Relaxed crystal structures

Na2HfI6 (R-3), relaxed in r2SCAN+rVV10:
{"group": "R-3", "cell": {"a": 7.594, "c": 20.244}, "sites": [["Na", "6c", 0, 0, 0.3275], ["Hf", "3a", 0, 0, 0], ["I", "18f", 0.0124, 0.3091, 0.0837]]}

Na2HfCl6 (P21/c), relaxed in r2SCAN+rVV10:
{"group": "P2_1/n", "cell": {"a": 6.51, "b": 6.933, "c": 9.665, "beta": 93.45}, "sites": [["Hf", "2a", 0, 0, 0], ["Na", "4e", 0.5443, 0.9042, 0.2335], ["Cl", "4e", 0.1421, 0.043, 0.2386], ["Cl", "4e", 0.6956, 0.1858, 0.0584], ["Cl", "4e", 0.1685, 0.2989, 0.9323]]}

Li2HfCl6 (P-31m), relaxed in r2SCAN+rVV10:
{"group": "P-31m", "cell": {"a": 6.212, "c": 5.686}, "sites": [["Hf", "1a", 0, 0, 0], ["Li", "2d", "1/3", "2/3", 0.5], ["Cl", "6k", 0.3249, 0, 0.2459]]}

Na2HfCl6 (C2/m), relaxed in r2SCAN+rVV10:
{"group": "C2/m", "cell": {"a": 21.961, "b": 3.789, "c": 5.443, "beta": 88.25}, "sites": [["Hf", "2a", 0, 0, 0], ["Na", "4i", 0.6915, 0, -0.1418], ["Cl", "4i", 0.5484, 0, 0.2281], ["Cl", "4i", 0.9158, 0, 0.2839], ["Cl", "4i", 0.1889, 0, 0.2116]]}

K2HfCl6 (P21/c), relaxed in r2SCAN+rVV10:
{"group": "P2_1/n", "cell": {"a": 6.961, "b": 7.141, "c": 9.894, "beta": 90.65}, "sites": [["Hf", "2a", 0, 0, 0], ["K", "4e", 0.5155, 0.945, 0.2489], ["Cl", "4e", 0.0639, 0.0054, 0.2437], ["Cl", "4e", 0.716, 0.1978, 0.0333], ["Cl", "4e", 0.1969, 0.2817, 0.971]]}
